Relaxed structures: P31c Si3N4(10-10) on I-42d CuGaS2(101)

2 cells of Si3N4(10-10) on 3 of CuGaS2(101), with [1-213] along [1-3-1]; the film is strained by +4.5% and +2.8% in the plane and −2.2% along its normal. The learned potential PET-MAD placed the film on the substrate, for up to three pairs of terminations. DFT then relaxed up to 6 Å on each side of the interface, with the rest of the substrate held and the rest of the film rigid, and the same atoms of each slab alone.

The interface (30 Cu, 30 Ga, 96 N, 60 S and 72 Si atoms), relaxed in r2SCAN+rVV10:
288
Lattice="7.9583 5.8653 0 -7.9583 5.8653 0 0 0 56" pbc="T T F"
S -1.647 1.563 6.653
S -4.299 7.428 6.653
S 1.006 7.428 6.653
Cu -0.073 0.267 7.207
Cu -2.726 6.132 7.207
Cu 2.58 6.132 7.207
Cu -0.305 2.854 7.859
Cu -2.958 8.719 7.859
Cu 2.348 8.719 7.859
S -6.537 4.95 8.159
S -1.231 4.95 8.159
S 4.074 4.95 8.159
Ga -5.22 6.821 8.61
Ga 0.085 6.821 8.61
Ga 5.391 6.821 8.61
S 1.361 2.685 9.316
S -1.292 8.55 9.316
S 4.013 8.55 9.316
Ga -2.66 4.486 9.905
Ga 2.645 4.486 9.905
Ga -0.008 10.351 9.905
S -3.987 6.245 10.489
S 1.318 6.245 10.489
S 6.624 6.245 10.489
Cu 0.001 2.138 11.067
Cu -2.652 8.004 11.067
Cu 2.654 8.004 11.067
S -1.324 3.899 11.666
S 3.982 3.899 11.666
S 1.329 9.764 11.666
Cu -5.306 5.665 12.258
Cu 0 5.665 12.258
Cu 5.306 5.665 12.258
S 1.326 1.565 12.847
S -1.326 7.43 12.847
S 3.979 7.43 12.847
Ga -2.653 3.332 13.44
Ga 2.653 3.332 13.44
Ga 0 9.197 13.44
S -3.982 5.098 14.032
S 1.324 5.098 14.032
S 6.629 5.098 14.032
Ga 0 0.999 14.623
Ga -2.653 6.865 14.623
Ga 2.653 6.865 14.623
S -1.326 2.767 15.217
S -3.979 8.632 15.217
S 1.326 8.632 15.217
Cu -5.306 4.532 15.806
Cu 0 4.532 15.806
Cu 5.306 4.532 15.806
S -6.629 6.298 16.398
S -1.324 6.298 16.398
S 3.982 6.298 16.398
Cu -2.653 2.199 16.989
Cu 2.653 2.199 16.989
Cu 0 8.065 16.989
S -3.979 3.964 17.579
S 1.326 3.964 17.579
S -1.326 9.83 17.579
Ga -2.653 5.732 18.172
Ga 2.653 5.732 18.172
Ga 0 11.597 18.172
S -1.329 1.633 18.764
S -3.982 7.498 18.764
S 1.324 7.498 18.764
Ga 0 3.399 19.355
Ga -2.653 9.264 19.355
Ga 2.653 9.264 19.355
S -6.632 5.166 19.949
S -1.326 5.166 19.949
S 3.979 5.166 19.949
Cu -5.306 6.931 20.538
Cu 0 6.932 20.538
Cu 5.306 6.931 20.538
S 1.329 2.832 21.13
S -1.324 8.698 21.13
S 3.982 8.698 21.13
Cu -2.653 4.599 21.721
Cu 2.653 4.599 21.721
Cu 0 10.464 21.721
S -3.979 6.364 22.311
S 1.326 6.364 22.311
S 6.632 6.364 22.311
Ga 0 2.266 22.904
Ga -2.653 8.131 22.904
Ga 2.653 8.131 22.904
S -1.329 4.032 23.496
S 3.977 4.032 23.496
S 1.324 9.898 23.496
Ga -5.287 5.786 24.119
Ga 0.016 5.805 24.094
Ga 5.315 5.79 24.084
S 4.007 7.559 24.642
S 1.353 1.714 24.683
S -1.361 7.566 24.689
Cu -0.067 9.365 25.238
Cu -2.625 3.463 25.302
Cu 2.773 3.385 25.442
S 1.403 5.205 25.783
S -3.955 5.23 25.855
S 6.574 5.234 25.866
Cu -0.004 1.159 26.467
Cu 2.789 6.896 26.499
Cu -2.774 7.08 26.487
S 1.472 8.714 26.757
S -1.413 2.8 27.025
Ga -0.162 4.592 27.383
S -4.032 8.748 27.401
Ga -5.283 4.573 27.709
Ga 5.258 4.721 27.779
S -1.303 6.417 28.074
S -6.56 6.436 28.153
S 4.035 6.478 28.321
Ga 0.384 7.877 28.577
S -0.773 9.96 28.797
S 1.174 4.265 29.181
Ga 2.549 2.156 29.304
S -4.01 4.109 29.423
Ga 4.031 7.837 30.231
Si -0.515 10.496 30.827
Si -0.288 4.636 30.851
Si 1.004 7.65 30.861
N -0.12 0.417 31.225
N -0.07 6.328 31.238
N -5.359 7.455 31.16
N 2.604 7.381 31.386
N -1.954 4.763 31.504
N 5.839 4.804 31.516
N 0.344 9.169 31.511
N -2.563 1.943 31.604
N 0.318 3.26 31.631
Si 0.98 1.657 31.697
N -2.665 7.745 31.86
Si 6.269 6.423 32.048
Si -1.604 6.397 32.064
Si -2.548 3.427 32.511
Si -4.284 7.598 32.551
Si -2.503 9.347 32.562
Si 2.957 7.649 33.072
N 3.825 3.421 33.228
N -4.184 3.396 33.266
Si 0.329 3.408 33.346
Si 0.43 9.248 33.255
N 1.083 1.81 33.474
N 6.637 6.353 33.737
N 1.301 7.794 33.714
N 1.239 10.73 33.704
N -1.332 3.426 33.776
N 1.23 4.843 33.76
N -4.07 6.239 33.753
N -1.206 6.362 33.755
N -1.222 9.305 33.753
N 3.754 6.27 33.913
Si -4.996 4.738 34.115
Si 2.952 4.665 34.143
Si 0.353 0.437 34.237
Si 0.444 6.357 34.259
Si -2.59 6.355 34.781
Si 5.291 6.362 34.799
Si -1.666 3.437 35.43
Si -1.631 9.303 35.405
N -2.55 1.949 35.775
N -5.259 4.446 35.836
N -2.58 4.887 35.777
N 5.369 4.869 35.757
N -2.525 7.811 35.76
N 2.696 4.38 35.859
N 0.442 0.39 35.972
N 0.465 6.253 35.996
N -0.096 3.338 36.273
N -0.096 9.203 36.273
Si 1.07 4.673 36.508
Si 1.07 10.538 36.508
Si -3.886 4.67 36.9
Si 4.072 4.67 36.9
Si 0.093 1.739 37.052
Si 0.093 7.604 37.052
Si -2.912 7.603 37.446
Si 5.046 7.603 37.446
N -4.079 6.269 37.677
N 3.879 6.269 37.677
N -3.532 3.315 37.98
N 4.426 3.315 37.98
N -1.296 1.442 38.071
N -1.296 7.308 38.071
N 1.401 1.937 38.205
N -6.48 4.88 38.191
N 1.478 4.88 38.191
N 1.402 7.802 38.205
Si -5.599 6.371 38.568
Si 2.359 6.371 38.568
Si 1.351 3.434 39.157
Si 1.351 9.299 39.157
Si -3.595 3.421 39.721
Si 4.364 3.421 39.721
Si -1.062 1.766 39.76
Si -1.062 7.631 39.76
N -0.233 3.342 39.955
N -0.233 9.208 39.955
N -2.761 7.801 40.239
N 5.198 7.801 40.239
N 2.707 3.441 40.255
N -2.759 4.871 40.274
N 5.199 4.871 40.274
N -5.256 6.37 40.262
N 2.703 6.37 40.262
N 2.707 9.306 40.255
N -0.234 0.411 40.561
N -0.234 6.276 40.561
Si -1.06 4.697 40.754
Si -3.597 6.352 40.794
Si 4.361 6.352 40.794
Si -1.06 10.562 40.754
Si -6.61 6.366 41.361
Si 1.348 6.366 41.361
Si 2.36 3.437 41.947
Si 2.36 9.302 41.947
N 1.473 1.949 42.324
N -6.558 4.866 42.309
N 1.4 4.866 42.309
N 1.473 7.814 42.324
N -1.296 4.373 42.442
N -1.296 10.238 42.442
N -3.533 6.249 42.534
N 4.426 6.249 42.534
N -4.075 3.338 42.834
N 3.884 3.338 42.834
Si -2.909 4.673 43.069
Si 5.049 4.673 43.069
Si 0.093 4.67 43.462
Si 0.093 10.535 43.462
Si -3.886 7.604 43.614
Si 4.072 7.604 43.614
Si 1.067 1.738 44.007
Si 1.067 7.603 44.007
N -0.1 0.404 44.238
N -0.1 6.269 44.238
N 0.447 3.315 44.541
N 0.447 9.181 44.541
N -5.275 7.308 44.632
N 2.683 7.308 44.632
N -2.576 1.932 44.712
N -2.527 4.868 44.748
N 5.431 4.868 44.748
N -2.576 7.798 44.712
Si -1.653 6.365 45.082
Si 6.306 6.365 45.082
Si -2.64 3.393 45.693
Si -2.64 9.258 45.693
Si 0.355 3.382 46.255
Si 0.355 9.247 46.255
Si -5.015 7.608 46.373
Si 2.943 7.608 46.373
N -4.113 3.276 46.651
N 3.846 3.276 46.651
N -1.315 6.405 46.749
N 6.643 6.405 46.749
N 1.2 1.9 46.766
N -1.294 3.354 46.753
N 1.2 7.766 46.766
N -1.294 9.219 46.753
N 1 4.771 47.046
N 1 10.636 47.046
Si 0.333 0.463 47.179
Si 0.333 6.328 47.179
N -4.205 6.322 47.264
N 3.753 6.322 47.264
Si -4.354 4.566 47.93
Si 3.604 4.566 47.93
Si -2.602 6.388 47.924
Si 5.357 6.388 47.924
Si -1.729 3.496 48.41
Si -1.729 9.361 48.41
N -2.724 4.817 48.623
N 5.234 4.817 48.623
Si 1.088 4.55 48.844
Si 1.088 10.416 48.844
N 0.371 0.357 49.01
N -2.087 1.832 48.996
N 0.371 6.222 49.01
N -2.087 7.697 48.996
N -5.345 4.185 49.194
N 2.613 4.185 49.194
N -0.171 3.409 49.303
N -0.171 9.274 49.303
Si -0.437 1.737 49.391
Si -0.437 7.602 49.391

The strained slab of P31c Si3N4(10-10) alone (96 N and 72 Si atoms), relaxed in r2SCAN+rVV10:
168
Lattice="7.9583 5.8653 0 -7.9583 5.8653 0 0 0 32" pbc="T T F"
Si -0.399 4.69 6.825
Si -0.399 10.555 6.825
N -0.134 0.494 6.943
N -0.134 6.359 6.943
N -5.314 7.144 7.048
N 2.645 7.144 7.049
N 0.403 3.308 7.234
N -2.048 4.785 7.249
N 5.91 4.785 7.249
N 0.403 9.173 7.234
Si 1.116 1.646 7.407
Si 1.116 7.511 7.407
N -2.69 7.764 7.627
N 5.268 7.764 7.627
Si -1.689 6.44 7.833
Si 6.269 6.44 7.833
Si -2.565 3.477 8.315
Si -4.322 7.526 8.314
Si 3.637 7.526 8.314
Si -2.565 9.342 8.315
N -4.173 3.414 8.969
N 3.785 3.414 8.969
Si 0.355 3.427 9.06
Si 0.355 9.293 9.06
N 1.019 1.858 9.203
N 1.019 7.723 9.203
N -1.292 3.484 9.508
N 1.226 4.864 9.473
N -1.27 6.305 9.501
N 6.688 6.304 9.5
N -1.292 9.349 9.508
N 1.226 10.73 9.474
N -4.081 6.226 9.576
N 3.877 6.226 9.575
Si -4.99 4.701 9.852
Si 2.968 4.7 9.852
Si 0.379 0.468 9.998
Si 0.379 6.333 9.998
Si -2.62 6.338 10.556
Si 5.338 6.338 10.555
Si -1.639 3.441 11.171
Si -1.639 9.306 11.171
N -2.514 1.944 11.512
N -2.557 4.877 11.547
N 5.402 4.877 11.547
N -2.514 7.81 11.512
N -5.251 4.426 11.581
N 2.708 4.426 11.581
N 0.477 0.406 11.724
N 0.477 6.271 11.724
N -0.083 3.344 12.018
N -0.083 9.209 12.018
Si 1.083 4.679 12.253
Si 1.083 10.544 12.253
Si -3.873 4.676 12.645
Si 4.085 4.676 12.645
Si 0.105 1.745 12.797
Si 0.105 7.61 12.797
Si -2.899 7.609 13.191
Si 5.059 7.609 13.191
N -4.066 6.275 13.422
N 3.892 6.275 13.422
N -3.519 3.321 13.725
N 4.439 3.321 13.725
N -1.283 1.449 13.816
N -1.283 7.314 13.816
N 1.414 1.943 13.95
N -6.467 4.886 13.936
N 1.491 4.886 13.936
N 1.414 7.808 13.95
Si -5.586 6.377 14.313
Si 2.372 6.377 14.313
Si 1.363 3.44 14.902
Si 1.363 9.305 14.902
Si -1.049 1.772 15.505
Si -3.582 3.427 15.466
Si 4.376 3.427 15.466
Si -1.049 7.637 15.505
N -0.22 3.348 15.7
N -0.22 9.214 15.7
N 2.72 3.447 16
N -2.746 4.877 16.019
N 5.212 4.877 16.019
N -5.243 6.376 16.007
N 2.715 6.376 16.007
N -2.748 7.807 15.984
N 5.21 7.807 15.984
N 2.72 9.312 16
N -0.222 0.417 16.306
N -0.222 6.282 16.306
Si -1.047 4.703 16.5
Si -3.585 6.358 16.539
Si 4.374 6.358 16.539
Si -1.047 10.568 16.5
Si -6.598 6.372 17.107
Si 1.361 6.372 17.107
Si 2.372 3.443 17.693
Si 2.372 9.308 17.693
N 1.486 1.955 18.069
N -6.545 4.872 18.054
N 1.413 4.872 18.054
N 1.486 7.82 18.069
N -1.283 4.379 18.188
N -1.283 10.244 18.188
N -3.52 6.255 18.279
N 4.438 6.255 18.279
N -4.062 3.344 18.58
N 3.896 3.344 18.58
Si -2.896 4.679 18.814
Si 5.062 4.679 18.814
Si 0.106 4.676 19.207
Si 0.106 10.541 19.207
Si -3.874 7.61 19.359
Si 4.085 7.61 19.359
Si 1.08 1.744 19.753
Si 1.08 7.609 19.753
N -0.087 0.41 19.984
N -0.087 6.275 19.984
N 0.46 3.322 20.287
N 0.46 9.187 20.287
N -5.263 7.314 20.377
N 2.696 7.314 20.377
N -2.563 1.938 20.457
N -2.514 4.874 20.493
N 5.444 4.874 20.493
N -2.563 7.804 20.457
Si -1.64 6.371 20.828
Si 6.318 6.371 20.828
Si -2.627 3.399 21.438
Si -2.627 9.265 21.438
Si 0.368 3.388 22
Si 0.368 9.253 22
Si -5.003 7.614 22.119
Si 2.955 7.614 22.119
N -4.1 3.282 22.396
N 3.858 3.282 22.396
N 1.212 1.907 22.511
N -1.282 3.36 22.499
N -1.302 6.411 22.494
N 6.656 6.411 22.494
N 1.212 7.772 22.511
N -1.282 9.225 22.499
N 1.013 4.777 22.791
N 1.013 10.642 22.791
Si 0.346 0.469 22.925
Si 0.346 6.334 22.925
N -4.192 6.328 23.009
N 3.766 6.328 23.009
Si -4.341 4.572 23.675
Si 3.617 4.572 23.675
Si -2.589 6.394 23.67
Si 5.37 6.394 23.67
Si -1.716 3.502 24.155
Si -1.716 9.368 24.155
N -2.712 4.824 24.368
N 5.247 4.824 24.368
Si 1.1 4.556 24.589
Si 1.101 10.422 24.589
N -2.074 1.838 24.741
N -2.074 7.703 24.741
N 0.384 0.363 24.755
N 0.384 6.228 24.755
N -5.332 4.191 24.939
N 2.626 4.191 24.939
N -0.158 3.415 25.048
N -0.158 9.28 25.048
Si -0.425 1.743 25.136
Si -0.425 7.609 25.136

The interface (30 Cu, 30 Ga, 96 N, 60 S and 72 Si atoms), relaxed in r2SCAN+rVV10:
288
Lattice="7.9583 5.8653 0 -7.9583 5.8653 0 0 0 56" pbc="T T F"
S -6.631 5.031 6.637
S -1.326 5.031 6.637
S 3.98 5.031 6.637
S 1.266 2.735 7.624
S -1.387 8.601 7.624
S 3.919 8.601 7.624
Ga -5.686 6.636 7.762
Ga -0.381 6.636 7.762
Ga 4.925 6.636 7.762
Ga -2.661 4.394 8.316
Ga 2.645 4.394 8.316
Ga -0.008 10.259 8.316
S -3.904 6.236 9.045
S 1.401 6.236 9.045
S 6.707 6.236 9.045
Cu 0.099 2.175 9.505
Cu -2.554 8.04 9.505
Cu 2.752 8.04 9.505
S -1.339 3.873 10.147
S 3.967 3.873 10.147
S 1.314 9.738 10.147
Cu -5.339 5.646 10.727
Cu -0.033 5.646 10.727
Cu 5.272 5.646 10.727
S 1.327 1.569 11.339
S -1.326 7.435 11.339
S 3.98 7.435 11.339
Ga -2.653 3.332 11.929
Ga 2.653 3.332 11.929
Ga 0 9.197 11.929
S -3.982 5.098 12.52
S 1.324 5.098 12.52
S 6.629 5.098 12.52
Ga 0 0.999 13.112
Ga -2.653 6.865 13.112
Ga 2.653 6.865 13.112
S -1.326 2.767 13.705
S -3.979 8.632 13.705
S 1.326 8.632 13.705
Cu -5.306 4.532 14.294
Cu 0 4.532 14.294
Cu 5.306 4.532 14.294
S -6.629 6.298 14.886
S -1.324 6.298 14.886
S 3.982 6.298 14.886
Cu -2.653 2.199 15.477
Cu 2.653 2.199 15.477
Cu 0 8.065 15.477
S -3.979 3.964 16.067
S 1.326 3.964 16.067
S -1.326 9.83 16.067
Ga -2.653 5.732 16.66
Ga 2.653 5.732 16.66
Ga 0 11.597 16.66
S -1.329 1.633 17.252
S -3.982 7.498 17.252
S 1.324 7.498 17.252
Ga 0 3.399 17.843
Ga -2.653 9.264 17.843
Ga 2.653 9.264 17.843
S -6.632 5.166 18.437
S -1.326 5.166 18.437
S 3.979 5.166 18.437
Cu -5.306 6.931 19.026
Cu 0 6.932 19.026
Cu 5.306 6.931 19.026
S 1.329 2.832 19.618
S -1.324 8.698 19.618
S 3.982 8.698 19.618
Cu -2.653 4.599 20.209
Cu 2.653 4.599 20.209
Cu 0 10.464 20.209
S -3.979 6.364 20.799
S 1.326 6.364 20.799
S 6.632 6.364 20.799
Ga 0 2.266 21.392
Ga -2.653 8.131 21.392
Ga 2.653 8.131 21.392
S -1.329 4.032 21.984
S 3.977 4.032 21.984
S 1.324 9.898 21.984
Ga -5.306 5.798 22.575
Ga 0 5.798 22.575
Ga 5.306 5.799 22.575
S 1.326 1.701 23.169
S -1.326 7.566 23.169
S 3.979 7.566 23.169
Cu -2.653 3.466 23.758
Cu 2.653 3.466 23.758
Cu 0 9.331 23.758
S -3.937 5.235 24.337
S 1.365 5.272 24.311
S 6.595 5.204 24.377
Cu -0.028 1.104 24.902
Cu -2.623 7.003 24.979
Cu 2.755 6.976 25.024
S -1.297 2.913 25.486
S -3.995 8.746 25.514
S 1.371 8.758 25.491
Ga -5.23 4.625 26.119
Ga 0.032 4.683 26.057
Ga 5.212 4.681 26.144
S -6.575 6.385 26.585
S -1.281 6.432 26.749
S 3.993 6.458 26.881
Ga 2.675 2.317 27.34
Ga -2.626 2.366 27.271
Ga 0.059 8.233 27.256
S 1.584 4.351 27.687
S -3.926 4.11 27.968
S -1.472 9.807 27.951
Cu -0.157 11.56 28.003
Cu -2.963 6.179 28.16
S -0.871 1.849 28.708
S -4.448 7.452 29.227
S 1.224 7.896 29.171
Cu 0.156 3.995 29.256
Cu 2.131 5.765 29.481
Cu -2.501 8.465 29.469
Cu 2.642 9.63 29.687
Si -0.424 8.148 30.75
Si -0.761 2.16 30.806
N -0.364 3.92 31.165
N -0.303 9.837 31.211
N -5.545 4.757 31.306
N 2.403 4.902 31.251
N -2.183 8.247 31.43
N 0.154 0.926 31.516
N -2.328 2.384 31.515
N 0.098 6.748 31.58
Si 0.822 5.147 31.697
Si 0.851 11.025 31.666
N -2.894 5.337 31.857
N 5.075 5.339 31.875
Si -1.895 3.99 32.083
Si -1.827 9.877 32.065
Si -2.724 6.939 32.513
Si -4.508 5.143 32.589
Si 3.446 5.152 32.566
Si 5.201 6.936 32.571
N -4.36 6.885 33.175
N 3.587 6.869 33.224
Si 0.15 1.06 33.278
Si 0.13 6.909 33.309
N 0.844 5.323 33.48
N -7.099 5.351 33.456
N 1.037 2.48 33.715
N -1.459 3.908 33.747
N 1.033 8.335 33.724
N -1.456 9.768 33.744
N -4.282 3.825 33.816
N 3.669 3.824 33.79
N 6.469 6.947 33.761
N -1.515 6.961 33.76
Si 2.766 2.297 34.089
Si 2.761 8.159 34.105
Si 0.2 9.813 34.236
Si 0.19 3.934 34.252
Si -2.812 3.938 34.8
Si 5.142 3.941 34.785
Si -1.852 6.91 35.418
Si 6.118 6.904 35.416
N 2.507 2.023 35.821
N -2.762 2.477 35.789
N -2.722 5.41 35.757
N 5.237 5.407 35.753
N 2.506 7.887 35.831
N -2.769 8.349 35.785
N 0.271 3.868 35.977
N 0.28 9.741 35.968
N -0.288 0.944 36.263
N -0.288 6.81 36.263
Si 0.878 2.279 36.498
Si 0.878 8.144 36.498
Si -4.078 8.141 36.89
Si 3.88 8.141 36.89
Si -0.099 5.21 37.042
Si -0.099 11.075 37.042
Si -3.104 5.21 37.436
Si 4.855 5.21 37.436
N -4.271 3.875 37.667
N 3.688 3.875 37.667
N -3.724 6.787 37.97
N 4.234 6.787 37.97
N -1.488 4.914 38.06
N 6.47 4.914 38.06
N 1.287 2.486 38.181
N -6.749 5.409 38.194
N 1.21 5.409 38.194
N 1.287 8.351 38.181
Si 2.167 3.977 38.558
Si 2.167 9.843 38.558
Si 1.159 1.04 39.147
Si 1.159 6.905 39.147
Si -1.254 5.237 39.75
Si 6.704 5.237 39.75
Si -3.787 6.892 39.71
Si 4.172 6.892 39.71
N -0.425 0.949 39.945
N -0.425 6.814 39.945
N -2.953 5.407 40.228
N 5.006 5.407 40.228
N -5.443 6.912 40.245
N 2.515 6.912 40.245
N -2.951 2.477 40.264
N 2.511 3.977 40.252
N -2.951 8.342 40.264
N 2.511 9.842 40.252
N -0.426 3.882 40.551
N -0.426 9.748 40.551
Si -1.252 2.303 40.744
Si -1.252 8.169 40.744
Si -3.789 3.958 40.784
Si 4.169 3.958 40.784
Si 1.156 3.972 41.351
Si 1.156 9.838 41.351
Si -5.791 6.908 41.937
Si 2.168 6.908 41.937
N 1.208 2.472 42.299
N -6.677 5.42 42.314
N 1.281 5.42 42.314
N 1.208 8.337 42.299
N -1.488 1.979 42.432
N -1.488 7.844 42.432
N -3.725 3.855 42.524
N 4.234 3.855 42.524
N -4.267 6.81 42.824
N 3.692 6.81 42.824
Si -3.101 8.144 43.059
Si 4.857 8.144 43.059
Si -0.099 2.276 43.452
Si -0.099 8.141 43.452
Si -4.078 5.21 43.603
Si 3.88 5.21 43.603
Si 0.876 5.21 43.997
Si 0.875 11.075 43.997
N -0.292 3.875 44.228
N -0.292 9.741 44.228
N 0.255 0.922 44.531
N 0.255 6.787 44.531
N -5.467 4.914 44.622
N 2.491 4.914 44.622
N -2.719 2.474 44.737
N -2.768 5.404 44.701
N 5.19 5.404 44.701
N -2.719 8.34 44.737
Si -1.845 3.971 45.072
Si -1.845 9.836 45.072
Si -2.832 6.865 45.683
Si 5.126 6.865 45.683
Si 0.163 0.988 46.245
Si 0.163 6.854 46.245
Si -5.207 5.214 46.363
Si 2.751 5.214 46.363
N -4.304 6.747 46.64
N 3.654 6.747 46.64
N -1.507 4.011 46.739
N -1.486 6.825 46.743
N 6.472 6.825 46.743
N -1.507 9.876 46.739
N -6.951 5.372 46.756
N 1.008 5.372 46.756
N 0.808 2.377 47.035
N 0.808 8.242 47.035
Si 0.141 3.934 47.169
Si 0.141 9.8 47.169
N -4.397 3.929 47.254
N 3.561 3.929 47.254
Si -2.793 3.994 47.914
Si 5.165 3.994 47.914
Si -4.546 8.038 47.92
Si 3.412 8.038 47.92
Si -1.921 6.968 48.4
Si 6.038 6.968 48.4
N -2.916 2.424 48.613
N -2.916 8.289 48.613
Si 0.896 2.156 48.834
Si 0.896 8.022 48.834
N 0.179 3.828 49
N -2.279 5.303 48.986
N 5.679 5.303 48.986
N 0.179 9.694 49
N 2.421 1.791 49.184
N 2.421 7.657 49.184
N -0.363 1.015 49.293
N -0.363 6.881 49.293
Si -0.629 5.209 49.38
Si -0.629 11.074 49.38
